Relaxed crystal structures

Ac5Rh2 (C2/c), relaxed in r2SCAN:
{"group": "C2/c", "cell": {"a": 18.301, "b": 6.944, "c": 7.719, "beta": 96.59}, "sites": [["Ac", "4e", 0, 0.0673, 0.25], ["Ac", "8f", 0.0961, 0.4132, 0.915], ["Ac", "8f", 0.2104, 0.0676, 0.3199], ["Rh", "8f", 0.1099, 0.1982, 0.585]]}

Sc2FeRh (Fm-3m), relaxed in r2SCAN:
{"group": "Fm-3m", "cell": {"a": 6.437}, "sites": [["Sc", "8c", 0.25, 0.25, 0.25], ["Fe", "4a", 0, 0, 0], ["Rh", "4b", 0.5, 0.5, 0.5]]}

Fe3RhSi4 (R3), relaxed in r2SCAN:
{"group": "R3", "cell": {"a": 6.373, "c": 7.842}, "sites": [["Rh", "3a", 0, 0, 0.142], ["Fe", "9b", 0.3507, 0.4282, 0.2909], ["Si", "3a", 0, 0, 0.8411], ["Si", "9b", 0.9629, 0.2298, 0.3933]]}

MnRhAl2 (I4/mmm), relaxed in PBEsol:
{"group": "I4/mmm", "cell": {"a": 4.042, "c": 6.41}, "sites": [["Mn", "2a", 0, 0, 0], ["Rh", "2b", 0, 0, 0.5], ["Al", "4d", 0, 0.5, 0.25]]}

Fe3RhAl4 (I4/mmm), relaxed in r2SCAN:
{"group": "I4/mmm", "cell": {"a": 5.987, "c": 5.68}, "sites": [["Fe", "2a", 0, 0, 0], ["Fe", "4c", 0, 0.5, 0], ["Rh", "2b", 0, 0, 0.5], ["Al", "8f", 0.25, 0.25, 0.25]]}

Fe3RhAl4 (P4/mmm), relaxed in r2SCAN:
{"group": "P4/mmm", "cell": {"a": 2.822, "c": 12.861}, "sites": [["Fe", "1a", 0, 0, 0], ["Fe", "2g", 0, 0, 0.2524], ["Rh", "1b", 0, 0, 0.5], ["Al", "2h", 0.5, 0.5, 0.1263], ["Al", "2h", 0.5, 0.5, 0.3767]]}

FeRhAl2 (P4/mmm), relaxed in r2SCAN:
{"group": "P4/mmm", "cell": {"a": 2.884, "c": 6.221}, "sites": [["Fe", "1a", 0, 0, 0], ["Rh", "1b", 0, 0, 0.5], ["Al", "2h", 0.5, 0.5, 0.2508]]}

FeRhAl2 (P4/mmm), relaxed in PBEsol:
{"group": "P4/mmm", "cell": {"a": 2.902, "c": 5.829}, "sites": [["Fe", "1a", 0, 0, 0], ["Rh", "1b", 0, 0, 0.5], ["Al", "2h", 0.5, 0.5, 0.2347]]}

CoRhSi (Pnma), relaxed in r2SCAN:
{"group": "Pnma", "cell": {"a": 5.729, "b": 3.683, "c": 6.843}, "sites": [["Rh", "4c", 0.0223, 0.25, 0.1743], ["Co", "4c", 0.1449, 0.25, 0.5607], ["Si", "4c", 0.7582, 0.25, 0.6214]]}

FeRhAl2 (P4/mmm), relaxed in r2SCAN:
{"group": "P4/mmm", "cell": {"a": 2.937, "c": 11.875}, "sites": [["Al", "1c", 0.5, 0.5, 0], ["Fe", "2g", 0, 0, 0.1229], ["Al", "2h", 0.5, 0.5, 0.245], ["Rh", "2g", 0, 0, 0.3732], ["Al", "1d", 0.5, 0.5, 0.5]]}

FeRhAl2 (P4/nmm), relaxed in r2SCAN:
{"group": "P4/nmm", "origin": 2, "cell": {"a": 3.049, "c": 11.387}, "sites": [["Fe", "2c", 0.25, 0.25, 0.0522], ["Al", "2c", 0.25, 0.25, 0.8225], ["Rh", "2c", 0.25, 0.25, 0.3128], ["Al", "2c", 0.25, 0.25, 0.5727]]}

FeRhAl2 (Pmmn), relaxed in r2SCAN:
{"group": "Pmmn", "origin": 2, "cell": {"a": 2.975, "b": 3.136, "c": 11.35}, "sites": [["Fe", "2a", 0.25, 0.25, 0.0524], ["Al", "2a", 0.25, 0.25, 0.8221], ["Rh", "2a", 0.25, 0.25, 0.3131], ["Al", "2a", 0.25, 0.25, 0.5726]]}
